Relaxed surfaces of Zr3O (P6/mmm)

Miller indices refer to the conventional cell with roughly a = 8.7 Å, c = 3.2 Å. A slab's termination, or an adsorbate's site, needn't be the most stable one. Unless it was free, the lattice is the bulk crystal's, which may come from another functional.

A (10-10) slab (12 O and 36 Zr atoms), relaxed in PBEsol:
48
Lattice="6.3719 0 0 0 8.738 0 0 0 30.1347" pbc="T T F"
O 3.186 1.804 7.898
O 0 6.934 7.898
Zr 1.611 2.821 8.734
Zr 4.761 2.821 8.734
Zr 1.575 5.917 8.734
Zr 4.797 5.917 8.734
Zr 3.186 0.097 9.085
Zr 0 8.641 9.085
Zr 3.186 4.346 11.072
Zr 0 4.392 11.072
O 0 0 11.384
O 3.186 0 11.384
Zr 1.579 1.519 11.364
Zr 4.793 1.519 11.364
Zr 1.607 7.219 11.364
Zr 4.765 7.219 11.364
Zr 1.591 2.946 13.768
Zr 4.78 2.946 13.768
Zr 1.595 5.793 13.768
Zr 4.777 5.793 13.768
Zr 3.186 0.001 13.87
Zr 0 8.737 13.87
O 0 2.179 15.065
O 3.186 2.19 15.069
O 0 6.548 15.069
O 3.186 6.559 15.065
Zr 0 4.368 16.265
Zr 3.186 4.37 16.265
Zr 1.595 1.424 16.366
Zr 4.777 1.424 16.366
Zr 1.591 7.315 16.366
Zr 4.78 7.315 16.366
Zr 1.607 2.85 18.771
Zr 4.765 2.85 18.771
O 0 4.369 18.751
O 3.186 4.369 18.751
Zr 1.579 5.888 18.771
Zr 4.793 5.888 18.771
Zr 0 0.023 19.063
Zr 3.186 8.715 19.063
Zr 0 4.272 21.05
Zr 3.186 4.466 21.05
Zr 1.575 1.548 21.4
Zr 4.797 1.548 21.4
Zr 1.611 7.19 21.4
Zr 4.761 7.19 21.4
O 0 2.565 22.237
O 3.186 6.173 22.237

A (10-10) slab (6 O and 18 Zr atoms), relaxed in PBEsol with the first 9 atoms held:
24
Lattice="3.186 0 0 0 8.738 0 0 0 27.6497" pbc="T T F"
O 0 0 12.582
Zr 1.593 1.5 12.582
Zr 0 4.369 12.582
Zr 1.593 7.238 12.582
Zr 0 0 15.105
Zr 1.593 2.934 15.067
Zr 1.593 5.804 15.067
O 0 2.185 16.366
O 0 6.554 16.366
Zr 1.593 1.466 7.45
Zr 1.593 7.272 7.45
Zr 0 4.369 7.89
O 0 2.104 8.79
O 0 6.634 8.79
Zr 0 0 9.918
Zr 1.593 2.866 10.088
Zr 1.593 5.872 10.088
Zr 0 4.369 17.573
Zr 1.593 1.425 17.672
Zr 1.593 7.313 17.672
Zr 0 0 20.116
Zr 1.593 2.908 20.095
Zr 1.593 5.83 20.095
O 0 4.369 20.338

A (11-21) slab (12 O and 36 Zr atoms), relaxed in PBEsol:
48
Lattice="9.3007 0 0 -3.0133 8.799 0 0 0 25.2969" pbc="T T F"
O 1.39 7.828 7.714
Zr 3.143 8.717 8.305
Zr 1.935 2.759 8.44
Zr 7.25 5.801 8.429
O 3.241 4.441 8.647
Zr 1.452 6.041 8.685
Zr 0.073 0.12 8.941
Zr 5.099 3.033 8.965
Zr 3.298 0.242 9.097
Zr -0.847 3.227 9.193
Zr 4.432 6.194 9.218
O 5.223 0.976 9.915
O -1.224 5.137 10.239
Zr 7.152 1.333 10.939
Zr 2.99 4.229 10.933
Zr -1.069 7.239 10.913
Zr 1.098 1.578 11.327
Zr 6.234 4.635 11.281
O 4.25 6.004 11.376
Zr 2.218 7.29 11.406
Zr 4.331 1.776 11.773
Zr 0.25 4.704 11.761
Zr 5.514 7.754 11.772
O 0.329 6.78 12.509
O 6.267 2.074 12.788
Zr 8.205 2.822 13.536
Zr 4.012 5.652 13.525
Zr -0.017 8.708 13.524
Zr 6.396 0.122 13.891
O 5.258 7.415 13.921
Zr 2.137 3.032 13.97
Zr 7.196 5.982 14.016
Zr 0.242 0.383 14.364
Zr 5.379 3.248 14.384
Zr 1.316 6.183 14.358
O 7.319 4.075 15.057
O 1.03 8.124 15.381
Zr -0.053 4.338 16.104
Zr 5.137 7.182 16.079
Zr 4.113 1.384 16.2
Zr -0.957 7.574 16.332
Zr 3.184 4.474 16.356
Zr 7.33 1.252 16.612
O 0.123 0.077 16.65
Zr 1.291 1.857 16.857
Zr 6.423 4.643 16.868
Zr 2.333 7.584 16.991
O 5.619 0.731 17.582

A (22-41) slab (18 O and 54 Zr atoms), relaxed in PBEsol:
72
Lattice="10.8145 0 0 0.2242 10.8122 0 0 0 24.6802" pbc="T T F"
Zr 7.196 3.34 7.58
Zr 3.488 7.125 7.58
Zr 10.778 10.557 7.566
O 9.246 9.056 7.704
O 9.198 3.544 7.975
Zr 3.795 3.717 7.994
O 3.734 9.122 7.975
Zr 4.102 0.346 8.055
Zr 0.431 4.094 8.055
Zr 7.723 7.565 8.1
Zr 7.346 0.011 8.158
Zr 0.164 7.344 8.158
Zr 1.757 1.721 9.219
Zr 9.403 1.895 9.397
Zr 8.908 5.236 9.381
Zr 5.419 8.797 9.381
Zr 2.089 9.362 9.397
Zr 5.687 5.57 9.475
O 0.17 0.166 9.628
O 5.601 0.169 9.59
O 0.285 5.596 9.59
Zr 5.887 2.314 9.922
Zr 2.436 5.838 9.922
Zr 9.634 9.436 9.972
Zr 3.565 3.492 11.121
Zr 10.811 7.059 11.211
Zr 7.281 10.662 11.211
Zr 3.719 0.152 11.427
O 2.024 1.983 11.377
Zr 0.229 3.715 11.427
Zr 7.482 7.328 11.438
Zr 0.462 0.453 11.74
O 7.168 1.971 11.684
Zr 7.735 4.072 11.742
O 2.12 7.125 11.684
Zr 4.231 7.649 11.742
Zr 8.936 1.664 12.939
Zr 5.393 5.283 12.94
Zr 1.849 8.899 12.939
O 9.503 3.764 12.996
O 3.96 9.422 12.996
Zr 9.413 9.22 13.242
Zr 5.626 2.02 13.253
O 3.831 3.753 13.303
Zr 2.137 5.583 13.253
Zr 9.613 5.886 13.469
Zr 6.084 9.489 13.469
Zr 2.29 2.243 13.559
Zr 7.26 7.111 14.708
Zr 10.783 3.421 14.758
Zr 3.644 10.71 14.758
O 5.571 0.139 15.09
O 0.255 5.567 15.09
O 5.686 5.569 15.052
Zr 0.169 0.165 15.205
Zr 7.762 0.5 15.299
Zr 7.267 3.841 15.283
Zr 3.99 7.186 15.283
Zr 0.66 7.75 15.299
Zr 4.099 4.014 15.461
Zr 9.325 5.724 16.522
Zr 5.916 9.204 16.522
Zr 5.425 1.641 16.625
Zr 1.754 5.389 16.625
Zr 9.171 8.983 16.58
Zr 2.061 2.018 16.687
O 7.472 2.191 16.705
O 2.346 7.425 16.705
O 7.649 7.492 16.976
Zr 9.474 2.396 17.101
Zr 6.116 5.99 17.114
Zr 2.592 9.423 17.101

A (20-21) slab (15 O and 45 Zr atoms), relaxed in PBEsol:
60
Lattice="8.738 0 0 4.369 9.8927 0 0 0 27.1853" pbc="T T F"
Zr 3.016 1 7.695
Zr 8.413 7.937 8.173
Zr 10.155 5.16 8.334
Zr 7.323 5.072 8.412
O 10.437 7.3 8.373
O 6.418 7.035 8.666
Zr 8.881 2.214 8.819
O 4.297 1.881 8.957
Zr 11.449 9.059 9.039
Zr 5.704 9.031 9.198
Zr 4.586 6.04 9.64
Zr 5.874 3.044 9.841
Zr 2.861 3.166 9.96
Zr 4.538 0.196 10.319
Zr 10.162 7.041 10.696
Zr 7.242 7.1 10.838
O 4.429 4.284 10.975
Zr 8.765 4.136 11.119
O 10.936 9.064 11.13
O 6.257 9.008 11.296
Zr 7.326 1.217 11.521
Zr 1.448 1.234 11.552
Zr 4.32 8.138 11.929
Zr 2.903 5.15 12.352
Zr 5.877 5.124 12.381
Zr 4.409 2.077 12.85
Zr 7.266 9.066 13.235
Zr 10.16 9.063 13.175
O 2.185 1.21 13.593
O 6.554 1.21 13.593
O 4.369 6.156 13.593
Zr 8.738 6.156 13.593
Zr 1.472 3.247 13.95
Zr 7.316 3.25 14.011
Zr 8.698 0.343 14.335
Zr 5.835 7.163 14.833
Zr 11.599 7.188 14.805
Zr 4.418 4.175 15.256
Zr 2.921 1.186 15.633
Zr 5.781 1.202 15.664
O 2.481 3.304 15.889
O 6.54 3.249 16.055
Zr 8.711 8.176 16.066
O 4.309 8.028 16.211
Zr 10.234 5.212 16.347
Zr 7.314 5.271 16.49
Zr 8.569 2.224 16.866
Zr 5.877 9.147 17.226
Zr 11.602 9.269 17.344
Zr 4.152 6.272 17.545
Zr 3.034 3.281 17.987
Zr 6.027 3.254 18.146
O 8.81 0.539 18.228
Zr 4.226 0.206 18.366
O 11.058 5.277 18.519
O 7.039 5.012 18.812
Zr 10.153 7.241 18.774
Zr 7.321 7.153 18.852
Zr 9.063 4.376 19.012
Zr 1.353 1.42 19.491
